Relaxed surfaces of HgSn3SbAs (P21/m)

Miller indices refer to the conventional cell with roughly a = 8.9 Å, b = 4.2 Å, c = 9.0 Å, beta = 93.3°. A slab's termination, or an adsorbate's site, needn't be the most stable one. Unless it was free, the lattice is the bulk crystal's, which may come from another functional.

A (001) slab (4 As, 4 Hg, 4 Sb and 12 Sn atoms), relaxed in r2SCAN+rVV10 with the first 8 atoms held:
24
Lattice="4.1235 0 0 0 8.668 0 0 0 29.1301" pbc="T T F"
Sb 1.031 0.857 12.98
Sn 1.031 5.153 12.97
Sn 3.093 2.967 13.128
Sb 3.093 7.263 13.118
Sn 1.031 0.816 16.002
As 3.093 2.848 16.032
Sn 1.031 4.867 16.113
Hg 3.093 7.164 16.064
As 3.093 3.635 7.079
Sn 1.031 1.64 7.219
Hg 3.093 8.009 7.184
Sn 1.031 5.671 7.281
Sn 3.093 3.403 9.771
Hg 1.031 1.099 10.046
As 1.031 5.491 10.036
Sn 3.093 7.432 10.191
Sn 3.093 2.682 18.826
Hg 1.031 0.398 18.908
As 1.031 4.707 18.896
Sn 3.093 6.713 19.171
Sn 1.031 4.372 21.667
Sb 1.031 0.009 21.781
Sn 3.093 2.156 21.784
Sb 3.093 6.46 22.166

A (100) slab (4 As, 4 Hg, 4 Sb and 12 Sn atoms), relaxed in r2SCAN+rVV10:
24
Lattice="4.1235 0 0 0 8.8789 0 0 0 29.4996" pbc="T T F"
Sb 1.031 4.073 6.944
Hg 1.031 6.961 7.284
Sn 1.031 1.034 7.505
Sn 3.093 4.1 8.962
As 3.093 1.145 9.386
Sn 3.093 7.215 9.561
As 1.031 7.211 11.445
Sn 1.031 1.186 11.523
Sn 1.031 4.287 11.453
Sb 3.093 4.264 13.482
Sn 3.093 7.283 13.549
Hg 3.093 1.332 13.727
Hg 1.031 7.547 15.773
Sn 1.031 1.596 15.951
Sb 1.031 4.615 16.017
Sn 3.093 4.592 18.046
Sn 3.093 7.693 17.977
As 3.093 1.668 18.055
Sn 1.031 1.664 19.939
As 1.031 7.733 20.113
Sn 1.031 4.779 20.538
Sn 3.093 7.845 21.995
Hg 3.093 1.918 22.216
Sb 3.093 4.806 22.555

A (210) slab (8 As, 8 Hg, 8 Sb and 24 Sn atoms), relaxed in r2SCAN+rVV10 with the first 24 atoms held:
48
Lattice="8.8789 0 0 0.5349 11.9525 0 0 0 23.495" pbc="T T F"
Sn 1.56 3.053 10.125
Sb 4.578 2.948 10.225
As 1.655 5.945 10.217
Sn 7.715 5.968 10.195
Hg 1.889 11.91 10.228
Hg 7.525 2.888 10.283
Sn 4.561 5.901 10.258
Sn 1.699 8.83 10.315
Sn 4.853 8.896 10.252
As 7.759 8.853 10.293
Sb 4.836 11.849 10.285
Sn 7.854 11.744 10.386
Sn 1.56 5.899 13.109
Hg 1.354 2.802 13.212
Sb 4.578 5.793 13.21
Sn 4.561 8.746 13.243
As 1.655 8.79 13.201
Sn 7.715 8.813 13.18
Sn 4.853 11.741 13.237
Sb 4.301 2.742 13.27
Hg 7.525 5.733 13.267
Sn 1.699 11.675 13.3
As 7.759 11.698 13.278
Sn 7.319 2.637 13.37
Sb 4.422 0.038 7.319
Sn 1.343 0.276 7.347
Sn 4.511 3.007 7.293
Sn 4.895 5.992 7.349
Sb 4.778 8.951 7.292
Hg 1.863 9.123 7.332
Hg 7.351 0.169 7.353
As 1.624 3.124 7.398
Sn 7.738 3.269 7.413
As 7.757 6.078 7.433
Sn 1.697 6.036 7.45
Sn 7.836 8.954 7.517
Sn 1.578 8.689 15.978
Sn 7.717 11.607 16.045
Sn 1.141 2.422 16.082
As 7.255 2.567 16.097
Sn 7.536 5.414 16.148
Hg 1.528 5.522 16.142
As 1.657 11.565 16.062
Sn 4.519 11.651 16.146
Sn 4.368 2.684 16.202
Sb 4.457 5.653 16.176
Hg 7.551 8.52 16.163
Sb 4.636 8.691 16.203

A (21-2) slab (10 As, 10 Hg, 10 Sb and 30 Sn atoms), relaxed in r2SCAN+rVV10 with the first 24 atoms held:
60
Lattice="11.9644 0 0 -6.0816 10.4816 0 0 0 26.8137" pbc="T T F"
Sn 8.844 1.944 11.191
Hg -0.018 1.948 11.314
As 5.951 1.969 11.286
Sn 3.067 1.955 11.415
Sn 0.018 6.102 12.096
Sb 5.972 6.079 12.079
Sb -2.932 5.998 12.209
Sn 3.023 5.975 12.192
Sn -0.027 10.122 12.873
As -2.911 10.108 13.002
Hg 3.058 10.129 12.974
Sn -5.804 10.133 13.097
Sn 6.002 3.539 13.717
Hg 9.104 3.543 13.839
As 3.109 3.564 13.812
Sn 0.225 3.55 13.941
Sn -2.825 7.697 14.622
Sb 3.13 7.674 14.605
Sn 0.181 7.571 14.717
Sb 6.19 7.593 14.735
Sn 3.213 1.236 15.399
As 0.328 1.222 15.528
Hg 6.298 1.243 15.5
Sn 9.4 1.246 15.623
Sn 8.096 2.724 7.315
Sb 5.202 3.237 7.456
Sn 5.492 7.936 7.597
Hg -3.217 7.758 7.686
As 2.933 6.874 8.114
Sn 0.092 7.104 8.165
Hg 2.636 0.462 8.699
Sn 11.548 0.332 8.792
As 8.702 0.484 8.884
Sn 5.715 0.685 8.881
Sn 6.258 5.466 9.14
Sn 3.192 4.543 9.487
Sb 9.015 4.46 9.532
Sb 0.098 4.485 9.558
Sn 2.71 8.535 10.246
As -0.124 8.402 10.634
Hg 5.85 8.605 10.591
Sn -3.016 8.535 10.71
Sn 3.214 5.137 16.104
Hg 6.313 5.067 16.223
As 0.322 5.27 16.179
Sn -2.512 5.137 16.568
Sn -2.994 9.129 17.327
Sb 0.101 9.188 17.255
Sb 3.148 9.212 17.281
Sn 5.905 8.206 17.674
Sn 0.564 2.506 17.933
As 9.542 2.706 17.93
Sn 6.697 2.859 18.022
Hg 3.643 2.729 18.115
Sn 0.106 6.569 18.649
As -2.735 6.798 18.699
Hg 3.415 5.914 19.127
Sn 6.671 5.736 19.217
Sb -5.004 10.435 19.358
Sn 10.149 0.466 19.499

A (212) slab (10 As, 10 Hg, 10 Sb and 30 Sn atoms), relaxed in r2SCAN+rVV10:
60
Lattice="11.9644 0 0 5.2877 10.9036 0 0 0 25.5886" pbc="T T F"
Hg 2.706 1.304 7.188
As 8.693 1.523 7.16
Sn 11.514 1.471 7.342
Sn 5.864 1.076 7.423
Sb 8.584 7.948 7.565
Sn 14.513 8.316 7.671
Sb 5.543 8.072 8.051
Sn 11.499 8.261 8.214
As 11.544 3.847 8.709
Sn 2.361 3.906 8.742
Hg 5.508 3.584 8.804
Sn 8.645 3.557 8.895
Sn 14.153 10.807 9.323
Sn 8.449 10.232 9.443
Hg 5.254 10.503 9.526
As 11.288 10.516 9.773
Sn 8.508 6.437 10.049
Sb 14.424 6.581 10.001
Sb 5.512 6.159 10.24
Sn 11.514 6.286 10.508
Hg 2.873 2.099 10.939
Sn 11.743 2.22 10.888
As 8.821 2.036 11.249
Sn 5.891 1.938 11.407
Sn 5.528 8.75 11.917
As 8.391 8.791 11.893
Hg 14.358 8.859 11.986
Sn 11.295 8.794 12.333
Sn 8.708 4.511 12.627
Sb 2.745 4.568 12.756
Sb 11.664 4.595 12.832
Sn 5.702 4.652 12.962
Sn 3.114 0.369 13.256
Hg 12.017 0.304 13.602
As 6.019 0.372 13.695
Sn 8.882 0.414 13.672
Sn 8.519 7.225 14.181
As 5.589 7.127 14.34
Hg 11.537 7.065 14.65
Sn 14.632 6.943 14.701
Sn 2.896 2.877 15.08
Sb 8.898 3.004 15.348
Sn 5.902 2.727 15.539
Sb 11.95 2.582 15.588
As 8.409 9.55 15.815
Hg 14.444 9.564 16.062
Sn 11.248 9.835 16.146
Sn 5.545 9.259 16.266
Sn 5.765 5.607 16.694
Sn 12.049 5.257 16.847
Hg 8.901 5.579 16.785
As 2.866 5.316 16.879
Sn 2.91 0.902 17.374
Sb 8.867 1.091 17.538
Sn 11.861 0.847 17.917
Sb 5.825 1.216 18.023
Sn 14.86 7.692 18.246
Sn 8.546 8.088 18.166
As 5.717 7.64 18.429
Hg 11.704 7.859 18.4

A (212) slab (16 As, 16 Hg, 16 Sb and 48 Sn atoms), relaxed in r2SCAN+rVV10:
96
Lattice="11.9644 0 0 5.2877 10.9036 0 0 0 32.8727" pbc="T T F"
As 8.565 1.329 7.183
Hg 2.535 1.179 7.286
Sn 14.367 8.167 7.344
Sn 5.731 1.184 7.443
Sn 11.385 1.35 7.424
Sb 8.424 8.061 7.634
Sb 5.422 8.131 8.027
Sn 11.439 8.313 8.108
As 11.467 3.767 8.724
Sn 8.495 3.433 8.821
Hg 5.418 3.655 8.854
Sn 2.264 3.758 8.941
Sn 14.068 10.498 9.283
Sn 8.285 10.194 9.664
Hg 5.151 10.46 9.683
As 11.121 10.564 9.741
Sb 14.302 6.592 9.804
Sn 8.38 6.368 10.007
Sb 5.38 6.222 10.195
Sn 11.385 6.293 10.299
Sn 11.575 2.187 10.947
Hg 2.726 1.98 11.194
As 8.648 2.046 11.205
Sn 5.813 1.899 11.399
As 8.321 8.674 12.044
Hg 14.31 8.697 11.971
Sn 5.44 8.655 12.067
Sn 11.213 8.81 12.07
Sn 8.651 4.411 12.632
Sb 2.703 4.638 12.729
Sb 11.576 4.719 12.735
Sn 5.641 4.673 12.898
Sn 2.981 0.164 13.533
Sn 8.792 0.295 13.562
Hg 11.881 0.274 13.579
As 5.873 0.283 13.664
Sn 8.44 7.128 14.437
Sn 14.623 7.015 14.522
As 5.56 7.064 14.463
Hg 11.532 7.08 14.489
Sb 8.797 2.878 15.118
Sn 2.841 3.02 15.147
Sn 5.857 2.705 15.231
Sb 11.865 2.757 15.174
As 8.36 9.524 15.944
Hg 14.351 9.543 16.03
Sn 11.237 9.576 15.996
Sn 5.5 9.398 16.087
Hg 8.784 5.302 16.843
Sn 5.671 5.447 16.786
As 2.811 5.321 16.929
Sn 11.898 5.269 16.877
Sn 11.99 1.237 17.642
Sn 3.042 0.921 17.726
Sb 5.982 1.185 17.699
Sb 9.05 1.064 17.755
Sn 14.695 7.718 18.436
As 5.611 7.781 18.41
Sn 8.512 7.83 18.351
Hg 11.603 7.765 18.384
As 11.975 3.658 19.209
Sn 9.056 3.647 19.311
Hg 5.966 3.667 19.294
Sn 2.901 3.778 19.339
Sn 5.529 10.173 19.974
Sb 11.559 10.127 20.138
Sb 8.467 10.207 20.144
Sn 14.484 10.434 20.241
Sn 11.922 6.035 20.803
Sn 5.731 6.19 20.806
As 14.814 6.171 20.828
Hg 8.825 6.149 20.902
Sn 12.034 2.043 21.473
As 9.199 1.895 21.667
Hg 3.157 1.962 21.679
Sn 6.272 1.755 21.926
Sn 11.75 8.553 22.574
Sb 5.79 8.624 22.678
Sn 14.755 8.477 22.865
As 12.014 4.282 23.132
Sb 8.833 8.253 23.069
Hg 6.02 4.386 23.19
Sn 2.886 4.652 23.209
Sn 9.067 4.347 23.589
Sn 3.619 0.184 23.931
Hg 0.465 0.286 24.019
As 6.38 0.175 24.148
Sn 9.352 0.509 24.052
Sn 11.696 6.532 24.764
Sb 5.748 6.714 24.845
Sb 14.711 6.784 25.239
Sn 6.462 2.592 25.449
Sn 12.116 2.758 25.429
Sn 8.768 6.678 25.528
Hg 3.348 2.763 25.586
As 9.282 2.613 25.69

A (110) slab (6 As, 6 Hg, 6 Sb and 18 Sn atoms), relaxed in r2SCAN+rVV10 with the first 12 atoms held:
36
Lattice="8.8789 0 0 0.5349 9.5839 0 0 0 24.5709" pbc="T T F"
Sb 4.836 7.238 10.898
Hg 1.889 7.313 10.862
Sn 7.854 7.106 10.961
Sn 1.56 0.703 11.729
Hg 7.525 0.497 11.827
Sb 4.578 0.572 11.791
As 1.655 3.422 12.717
Sn 4.561 3.368 12.743
Sn 7.715 3.451 12.703
Sn 1.699 6.133 13.709
Sn 4.853 6.216 13.669
As 7.759 6.162 13.695
Sb 4.915 5.584 6.936
Hg 2.018 5.624 7.348
Sn 7.98 5.754 7.593
Sb 4.927 8.218 8.096
Hg 7.887 8.552 8.239
Sn 1.901 8.656 8.269
Sn 4.5 1.672 9.054
As 1.606 1.698 9.167
Sn 7.7 1.681 9.21
Sn 4.852 4.54 9.634
As 7.742 4.408 10.001
Sn 1.722 4.403 10.084
Hg 1.836 9.1 14.497
Sn 7.768 8.887 14.697
Sb 4.757 9.005 14.744
Sn 1.503 2.436 15.32
Hg 7.458 2.301 15.518
Sb 4.539 2.425 15.602
As 1.646 5.132 16.303
Sn 4.449 5.256 16.406
Sn 7.664 5.419 16.366
Sn 1.584 7.761 17.056
As 7.747 8.014 17.256
Sn 4.814 8.021 17.518

A (012) slab (8 As, 8 Hg, 8 Sb and 24 Sn atoms), relaxed in r2SCAN+rVV10 with the first 16 atoms held:
48
Lattice="8.668 0 0 -0.5479 12.1057 0 0 0 26.0003" pbc="T T F"
As 2.848 11.748 11.259
Hg 7.164 11.772 11.281
Hg 0.956 3.143 11.701
As 5.272 3.167 11.723
Sn 2.967 6.813 12.299
Sb 7.263 6.806 12.293
Sn 0.816 10.321 12.748
Sn 4.867 10.402 12.823
Sn 3.253 1.704 13.177
Sn 7.304 1.784 13.253
Sb 0.857 5.3 13.708
Sn 5.153 5.293 13.701
As 2.848 8.939 14.277
Hg 7.164 8.962 14.3
Hg 0.956 0.334 14.719
As 5.272 0.358 14.741
Sn 3.583 7.569 7.135
Sn 6.684 7.599 7.104
Sn 5.018 10.547 7.329
Sb 0.671 11.033 7.567
As 3.335 2.36 8.138
Hg 7.691 2.249 8.389
Hg 0.947 5.855 8.557
As 5.136 6.164 8.945
Sn 2.76 9.762 9.118
Sb 7.261 9.76 9.064
Sn 5.19 0.972 9.518
Sn 1.486 1.029 9.566
Sn 3.251 4.267 10
Sn 7.242 4.619 10.238
Sb 0.907 8.147 10.712
Sn 5.131 8.151 10.756
Sn 2.989 3.954 15.244
Sb 7.213 3.959 15.288
Sn 0.878 7.486 15.762
Sn 4.869 7.839 16
Sn 6.635 11.076 16.434
Sn 2.93 11.133 16.483
Sb 0.859 2.346 16.937
Sn 5.36 2.344 16.883
As 2.984 5.942 17.055
Hg 7.173 6.251 17.443
Hg 0.43 9.857 17.612
As 4.785 9.746 17.863
Sb 7.449 1.073 18.434
Sn 3.102 1.559 18.672
Sn 1.436 4.507 18.896
Sn 4.537 4.537 18.865

A (310) slab (10 As, 10 Hg, 10 Sb and 30 Sn atoms), relaxed in r2SCAN+rVV10 with the first 24 atoms held:
60
Lattice="8.8789 0 0 0.5349 15.0956 0 0 0 25.5705" pbc="T T F"
Sn 8.249 14.47 10.646
Sn 5.096 14.418 10.721
As 2.19 14.452 10.672
Sn 2.094 11.6 11.153
Sb 5.113 11.516 11.273
Hg 8.06 11.469 11.341
Sb 4.836 8.537 11.935
Hg 1.889 8.585 11.866
Sn 7.854 8.454 12.054
Sn 4.853 5.636 12.486
As 7.759 5.601 12.535
Sn 1.699 5.583 12.561
As 1.655 2.736 13.035
Sn 7.715 2.754 13.009
Sn 4.561 2.701 13.085
Sn 2.094 14.979 13.517
Sb 5.113 14.896 13.636
Hg 8.06 14.848 13.704
Hg 1.889 11.964 14.23
Sb 4.836 11.917 14.298
Sn 7.854 11.833 14.417
Sn 4.853 9.015 14.849
Sn 1.699 8.963 14.924
As 7.759 8.981 14.899
Sb 4.861 1.794 6.998
Hg 1.985 1.679 7.304
Sn 7.917 1.619 7.442
Sn 5.418 14.108 7.801
As 8.28 13.984 7.928
Sn 2.216 13.83 7.963
Sn 5.054 11.055 8.364
As 2.141 11.065 8.474
Sn 8.239 11.176 8.472
Sn 1.905 8.246 8.981
Sb 4.991 8.172 8.995
Hg 7.905 8.198 9.007
Hg 1.829 5.229 9.547
Sb 4.744 5.145 9.606
Sn 7.782 5.164 9.746
Sn 4.836 2.233 9.872
As 7.732 2.298 10.137
Sn 1.68 2.229 10.239
Sn 7.733 6.108 15.332
As 1.681 6.04 15.434
Sn 4.578 6.104 15.698
Sn 1.632 3.173 15.825
Hg 7.585 3.108 16.023
Sb 4.67 3.192 15.964
Hg 1.509 0.139 16.564
Sn 7.509 0.091 16.59
Sb 4.423 0.166 16.575
Sn 1.71 12.257 17.099
As 7.807 12.368 17.096
Sn 4.894 12.378 17.207
As 1.668 9.449 17.642
Sn 7.733 9.603 17.607
Sn 4.53 9.325 17.769
Sn 1.497 6.718 18.128
Hg 7.429 6.658 18.267
Sb 4.553 6.544 18.573

A (110) slab (6 As, 6 Hg, 6 Sb and 18 Sn atoms), relaxed in r2SCAN+rVV10 with the first 14 atoms held:
36
Lattice="8.8789 0 0 0.5349 9.5839 0 0 0 24.6791" pbc="T T F"
Sn 7.854 8.881 10.094
Sb 4.578 2.346 10.925
Sn 1.56 2.477 10.862
Hg 7.525 2.271 10.961
Sn 7.715 5.225 11.837
Sn 4.561 5.142 11.876
As 1.655 5.196 11.85
Sn 1.699 7.907 12.842
As 7.759 7.936 12.829
Sn 4.853 7.99 12.803
Hg 1.354 1.277 13.718
Sn 7.319 1.071 13.817
Sb 4.301 1.202 13.754
Sn 1.56 4.252 14.585
Sb 4.449 0.386 7.086
Hg 7.373 0.668 7.339
Sn 1.418 0.777 7.513
Sn 4.544 3.146 8.102
As 1.638 3.406 8.282
Sn 7.755 3.577 8.376
Sn 4.873 6.09 9.079
As 7.784 6.185 9.221
Sn 1.744 6.183 9.262
Sb 4.87 8.976 9.789
Hg 1.897 9.048 10.071
Hg 7.517 4.084 14.608
Sb 4.544 4.156 14.89
Sn 7.67 6.95 15.417
As 1.63 6.947 15.458
Sn 4.541 7.042 15.6
Sn 1.659 9.556 16.303
As 7.241 0.142 16.397
Sn 4.334 0.402 16.577
Sn 7.461 2.772 17.166
Hg 1.506 2.88 17.34
Sb 4.43 3.163 17.593

A (010) slab (6 As, 6 Hg, 6 Sb and 18 Sn atoms), relaxed in r2SCAN+rVV10:
36
Lattice="8.668 0 0 -0.5479 8.862 0 0 0 24.5888" pbc="T T F"
Sn 4.874 4.606 6.756
Sb 0.549 4.535 6.936
As 5.115 1.302 7.079
Hg 0.93 1.61 7.385
Sn 0.669 7.532 7.627
Sn 4.833 7.535 7.577
Sb 6.965 4.531 8.802
Sn 2.722 4.52 8.855
Sn 7.007 1.584 8.98
Sn 3.408 1.437 9.155
As 2.756 7.389 9.425
Hg 7.097 7.513 9.419
Hg 0.935 1.434 11.119
As 5.284 1.464 11.239
Sb 0.843 4.365 11.256
Sn 0.692 7.382 11.332
Sn 5.208 4.372 11.363
Sn 4.9 7.485 11.362
Sn 3.22 1.377 13.227
Sn 2.912 4.49 13.226
Sn 7.428 1.48 13.256
Sb 7.277 4.497 13.333
As 2.836 7.398 13.349
Hg 7.185 7.428 13.47
Hg 1.024 1.349 15.17
As 5.364 1.473 15.164
Sn 4.712 7.425 15.434
Sn 1.113 7.278 15.608
Sn 5.398 4.342 15.734
Sb 1.155 4.331 15.787
Sn 3.287 1.327 17.012
Sn 7.452 1.33 16.962
Hg 7.19 7.252 17.204
As 3.005 7.56 17.51
Sb 7.571 4.327 17.652
Sn 3.246 4.256 17.833

A (011) slab (6 As, 6 Hg, 6 Sb and 18 Sn atoms), relaxed in r2SCAN+rVV10:
36
Lattice="8.668 0 0 -0.5479 9.7744 0 0 0 24.8737" pbc="T T F"
Sn 5.412 0.156 7.477
Sb 7.853 6.479 7.504
Sn 0.786 9.46 7.467
Sn 3.379 6.59 7.628
As 5.387 2.739 8.413
Hg 1.104 2.426 8.498
Sb 1.255 5.314 9.139
Hg 7.052 8.817 9.058
Sn 5.703 5.544 9.199
As 2.905 8.862 9.167
Sn 7.206 1.759 10.158
Sn 3.576 1.908 10.204
Sn 0.746 7.987 10.813
Sn 4.911 8.081 11.052
Sb 7.308 4.605 11.502
Sn 2.852 4.466 11.673
Hg 1.008 0.877 11.994
As 5.334 0.914 12.196
As 2.786 7.121 12.678
Hg 7.113 7.158 12.879
Sn 5.268 3.568 13.201
Sb 0.812 3.43 13.372
Sn 2.661 9.728 13.821
Sn 7.374 0.047 14.06
Sn 4.544 6.127 14.669
Sn 0.914 6.276 14.716
Sn 2.417 2.491 15.675
Sb 6.865 2.721 15.734
As 4.667 8.947 15.706
Hg 0.52 8.992 15.815
Hg 7.016 5.609 16.376
As 2.733 5.295 16.461
Sn 4.741 1.445 17.245
Sb 0.267 1.556 17.37
Sn 2.708 7.879 17.397
Sn 6.786 8.349 17.407

A (001) slab (4 As, 4 Hg, 4 Sb and 12 Sn atoms), relaxed in r2SCAN+rVV10:
24
Lattice="4.1235 0 0 0 8.668 0 0 0 29.2686" pbc="T T F"
Hg 1.031 0.964 7.019
Sn 3.093 7.319 7.022
Sn 3.093 3.332 7.262
As 1.031 5.272 7.318
Sn 1.031 5.544 10.045
Sb 3.093 7.663 9.965
Sb 1.031 1.265 10.207
Sn 3.093 3.325 10.229
Hg 3.093 7.607 13.091
Sn 1.031 1.224 13.159
As 3.093 3.288 13.225
Sn 1.031 5.3 13.255
Sn 3.093 3.368 16.014
As 1.031 5.38 16.043
Sn 3.093 7.444 16.109
Hg 1.031 1.061 16.178
Sn 1.031 5.343 19.039
Sb 3.093 7.403 19.062
Sn 3.093 3.124 19.223
Sb 1.031 1.005 19.304
As 3.093 3.396 21.951
Sn 1.031 5.336 22.006
Sn 1.031 1.349 22.246
Hg 3.093 7.704 22.25

A (211) slab (8 As, 8 Hg, 8 Sb and 24 Sn atoms), relaxed in r2SCAN+rVV10 with the first 20 atoms held:
48
Lattice="9.7897 0 0 -2.9886 11.5852 0 0 0 25.4386" pbc="T T F"
Sn 0.247 0.296 10.836
As -0.582 3.061 10.902
Hg -2.046 8.875 10.902
Sn -1.364 5.847 10.979
As 2.804 1.062 11.743
Hg 1.279 6.834 11.743
Sn 0.597 9.862 11.667
Sn 1.975 3.827 11.81
Sn 5.439 1.831 12.698
Sn 4.836 4.779 12.741
Sb 3.951 7.597 12.726
Sb 3.335 10.599 12.713
Sn 8.299 2.783 13.629
As 7.471 5.548 13.695
Hg 6.007 11.362 13.695
Sn 6.689 8.334 13.772
Sn 1.849 0.764 14.46
As 1.067 3.55 14.536
Hg -0.458 9.321 14.536
Sn 0.239 6.315 14.603
Sb 7.444 2.561 6.998
Sn 5.494 11.472 7.182
Sn 0.16 3.386 8.227
Hg -0.432 6.386 8.153
Sn -1.069 9.515 8.242
As 1.165 0.603 8.271
Hg 2.905 4.417 8.981
Sn 3.692 1.426 9.146
Sn 2.249 7.445 9.06
As 1.455 10.162 9.113
Sn 6.628 2.249 9.711
Sn 4.22 10.838 9.823
Sb 5.649 5.048 9.948
Sb 4.997 8.027 9.991
Sb 2.29 10.169 15.448
Sb 4.626 1.563 15.49
Sn 3.066 7.358 15.615
Sn 3.647 4.362 15.727
Sn 6.583 5.185 16.293
As 5.831 8.034 16.325
Sn 5.038 10.751 16.378
Hg 7.37 2.194 16.458
Sn 0.325 3.225 17.211
As -0.68 6.007 17.168
Sn -1.434 8.681 17.197
Hg 0.917 0.224 17.285
Sn 1.792 6.724 18.257
Sb 2.831 4.05 18.44

A (21-1) slab (8 As, 8 Hg, 8 Sb and 24 Sn atoms), relaxed in r2SCAN+rVV10 with the first 18 atoms held:
48
Lattice="9.7897 0 0 3.9588 11.2905 0 0 0 24.9734" pbc="T T F"
Sn 11.031 8.937 10.224
Sb 5.455 1.425 11.003
Sn 7.441 7.039 11.025
Sn 6.308 4.252 11.082
Sb 8.294 9.865 11.105
Sn 2.717 2.354 11.883
As 3.672 5.084 11.982
Hg 5.621 10.727 12.003
Sn 4.581 7.822 12.102
Sn 10.905 5.871 12.871
Hg 9.864 2.967 12.971
As 11.813 8.609 12.992
Sn 8.809 0.049 13.09
Sb 7.192 3.828 13.868
Sn 8.044 6.655 13.948
Sn 9.178 9.442 13.891
Sb 6.072 0.978 13.971
Sn 4.454 4.757 14.749
Sn 8.936 1.031 6.853
As 8.324 3.66 7.432
Sn 9.464 6.202 7.487
Hg 10.601 10.872 7.688
Sn 5.84 4.418 8.191
Sb 6.736 7.277 8.16
Sb 7.768 10.184 8.216
Sn 4.37 1.847 8.296
Sn 1.003 0.007 9.013
Hg 4.019 8.365 9.137
As 1.971 2.701 9.281
Sn 2.854 5.417 9.296
Sn 9.137 3.44 10.009
Hg 8.175 0.581 10.206
As 10.129 6.215 10.212
Hg 3.351 1.822 14.767
As 5.356 7.479 14.762
Sn 6.349 10.253 14.965
Sn 12.631 8.276 15.678
As 13.514 10.993 15.692
Hg 11.467 5.328 15.837
Sn 10.523 2.396 15.961
Sn 7.157 0.556 16.678
Sb 7.718 3.51 16.757
Sb 8.749 6.417 16.814
Sn 9.645 9.276 16.783
Hg 4.885 2.822 17.286
Sn 6.022 7.491 17.486
As 7.161 10.033 17.541
Sn 2.59 1.372 18.12

A (101) slab (4 As, 4 Hg, 4 Sb and 12 Sn atoms), relaxed in r2SCAN+rVV10:
24
Lattice="4.1235 0 0 0 12.7855 0 0 0 25.823" pbc="T T F"
Sn 3.093 1.783 7.3
Sb 1.031 10.671 7.486
Hg 3.093 6.931 8.459
As 1.031 2.82 8.841
Sn 3.093 12.039 8.898
Sn 1.031 8.846 9.708
Sn 3.093 4.417 10.111
Sn 1.031 0.872 10.743
As 3.093 10.119 11.234
Hg 1.031 6.341 11.439
Sb 3.093 2.288 12.262
Sn 1.031 11.358 12.814
Sn 3.093 7.965 13.009
Sb 1.031 4.25 13.561
Hg 3.093 0.197 14.384
As 1.031 9.204 14.589
Sn 3.093 5.665 15.08
Sn 1.031 2.121 15.712
Sn 3.093 10.477 16.115
Sn 1.031 7.284 16.925
As 3.093 3.717 16.982
Hg 1.031 12.392 17.365
Sb 3.093 8.652 18.337
Sn 1.031 4.754 18.523

A (10-2) slab (6 As, 6 Hg, 6 Sb and 18 Sn atoms), relaxed in r2SCAN+rVV10 with the first 12 atoms held:
36
Lattice="4.1235 0 0 0 18.9836 0 0 0 25.8013" pbc="T T F"
Sn 3.093 0.137 11.186
Sb 1.031 12.176 11.467
Hg 3.093 5.159 11.683
As 1.031 17.297 12.058
Sn 3.093 10.241 12.321
Sn 1.031 3.136 12.822
Sn 3.093 15.487 12.98
Sn 1.031 8.382 13.481
As 3.093 1.326 13.743
Hg 1.031 13.464 14.118
Sb 3.093 6.447 14.335
Sn 1.031 18.486 14.615
Sn 3.093 7.718 7.344
Sb 1.031 1.723 7.424
Hg 3.093 12.463 7.91
As 1.031 5.956 8.014
Sn 3.093 18.713 8.193
Sn 3.093 3.936 8.699
Sn 1.031 10.535 8.951
Sn 1.031 16.356 9.405
As 3.093 8.854 9.893
Sb 3.093 14.483 10.137
Hg 1.031 2.074 10.223
Sn 1.031 6.91 10.541
Sn 3.093 11.713 15.26
Hg 3.093 16.549 15.578
Sb 1.031 4.14 15.664
As 1.031 9.769 15.908
Sn 3.093 2.267 16.396
Sn 3.093 8.088 16.85
Sn 1.031 14.687 17.102
Sn 1.031 18.894 17.608
As 3.093 12.667 17.788
Hg 1.031 6.16 17.891
Sb 3.093 16.9 18.377
Sn 1.031 10.905 18.458
